Relaxed surfaces of WB (Cmcm)

Miller indices refer to the conventional cell with roughly a = 3.2 Å, b = 8.5 Å, c = 3.1 Å. A slab's termination, or an adsorbate's site, needn't be the most stable one. Unless it was free, the lattice is the bulk crystal's, which may come from another functional.

A (111) slab with O added as an adsorbate (24 B, 1 O and 24 W atoms), relaxed in RPBE with the first 24 atoms held:
49
Lattice="-5.6039 4.4114 0 -7.7825 -4.4114 0 0 0 22.0291" pbc="T T F"
B -9.374 -0.152 6.147
B -4.911 -0.152 6.147
B -0.449 -0.152 6.147
B -10.435 -1.58 6.351
B -5.973 -1.58 6.351
B -7.114 2.832 6.351
W -11.603 0.432 6.472
W -7.141 0.432 6.472
W -2.679 0.432 6.472
W -8.228 -2.196 6.768
W -9.37 2.216 6.768
W -4.908 2.216 6.768
B -11.598 -0.757 8.33
B -7.136 -0.757 8.33
B -2.674 -0.757 8.33
W -9.38 -0.091 8.52
W -4.918 -0.091 8.52
W -0.456 -0.091 8.52
W -5.977 -2.758 8.892
W -7.119 1.654 8.892
W -2.656 1.654 8.892
B -8.214 -2.076 9.026
B -3.752 -2.076 9.026
B -4.893 2.335 9.026
B -9.321 -1.327 10.481
B -4.848 -1.316 10.487
B -5.997 3.093 10.489
W -7.104 -0.628 10.628
W -2.62 -0.634 10.623
W -11.547 -0.63 10.653
W -9.301 1.117 11.004
W -4.823 1.1 11.003
W -8.151 -3.3 11.053
B -5.951 -2.601 11.243
B -7.079 1.766 11.182
B -2.615 1.778 11.222
W -4.772 -1.171 12.747
W -5.989 3.186 12.732
B -7.014 -1.842 12.809
W -9.314 -1.193 12.753
W -7.064 0.604 13.043
W -11.502 0.558 13.074
W -2.627 0.578 13.075
B -3.821 2.601 13.098
B -8.218 2.606 13.27
B -9.285 1.18 13.398
B -4.839 1.163 13.38
B -8.049 -3.274 13.546
O -9.077 -2.723 14.362

A (111) slab with O added as an adsorbate (24 B, 1 O and 24 W atoms), relaxed in RPBE with the first 24 atoms held:
49
Lattice="-5.6039 4.4114 0 -7.7825 -4.4114 0 0 0 22.0291" pbc="T T F"
B -9.374 -0.152 6.147
B -4.911 -0.152 6.147
B -0.449 -0.152 6.147
B -10.435 -1.58 6.351
B -5.973 -1.58 6.351
B -7.114 2.832 6.351
W -11.603 0.432 6.472
W -7.141 0.432 6.472
W -2.679 0.432 6.472
W -8.228 -2.196 6.768
W -9.37 2.216 6.768
W -4.908 2.216 6.768
B -11.598 -0.757 8.33
B -7.136 -0.757 8.33
B -2.674 -0.757 8.33
W -9.38 -0.091 8.52
W -4.918 -0.091 8.52
W -0.456 -0.091 8.52
W -5.977 -2.758 8.892
W -7.119 1.654 8.892
W -2.656 1.654 8.892
B -8.214 -2.076 9.026
B -3.752 -2.076 9.026
B -4.893 2.335 9.026
B -9.32 -1.312 10.485
B -4.861 -1.339 10.498
B -5.998 3.094 10.491
W -7.093 -0.655 10.645
W -11.56 -0.617 10.637
W -2.634 -0.639 10.627
W -8.157 -3.306 11.003
W -9.32 1.102 11.014
W -4.828 1.104 11.001
B -7.07 1.757 11.183
B -2.63 1.808 11.215
B -5.951 -2.672 11.276
W -9.29 -1.186 12.728
W -4.797 -1.22 12.745
W -5.996 3.2 12.743
B -7.049 -1.929 12.9
W -2.602 0.548 13.045
W -7.064 0.596 13.038
B -3.771 2.553 12.981
B -8.194 -3.247 13.34
B -8.218 2.594 13.271
B -4.831 1.141 13.369
B -9.247 1.167 13.364
W -11.521 0.511 13.622
O -11.545 0.386 15.331

A (111) slab (24 B and 24 W atoms), relaxed in RPBE with the first 24 atoms held:
48
Lattice="-5.6039 4.4114 0 -7.7825 -4.4114 0 0 0 22.0291" pbc="T T F"
B -9.374 -0.152 6.147
B -4.911 -0.152 6.147
B -0.449 -0.152 6.147
B -10.435 -1.58 6.351
B -5.973 -1.58 6.351
B -7.114 2.832 6.351
W -11.603 0.432 6.472
W -7.141 0.432 6.472
W -2.679 0.432 6.472
W -8.228 -2.196 6.768
W -9.37 2.216 6.768
W -4.908 2.216 6.768
B -11.598 -0.757 8.33
B -7.136 -0.757 8.33
B -2.674 -0.757 8.33
W -9.38 -0.091 8.52
W -4.918 -0.091 8.52
W -0.456 -0.091 8.52
W -5.977 -2.758 8.892
W -7.119 1.654 8.892
W -2.656 1.654 8.892
B -8.214 -2.076 9.026
B -3.752 -2.076 9.026
B -4.893 2.335 9.026
B -9.322 -1.309 10.501
B -4.86 -1.31 10.501
B -6.002 3.104 10.502
W -11.558 -0.626 10.641
W -7.096 -0.626 10.64
W -2.634 -0.626 10.641
W -8.156 -3.294 11.007
W -9.297 1.117 11.007
W -4.836 1.117 11.007
B -5.938 -2.628 11.198
B -7.08 1.783 11.198
B -2.618 1.783 11.199
W -9.313 -1.194 12.758
W -4.85 -1.193 12.757
W -5.99 3.219 12.759
W -11.536 0.593 13.055
W -7.076 0.592 13.056
W -2.614 0.59 13.057
B -7.106 -1.81 13.173
B -8.248 2.601 13.17
B -3.784 2.601 13.171
B -8.163 -3.238 13.384
B -9.306 1.175 13.384
B -4.844 1.174 13.384
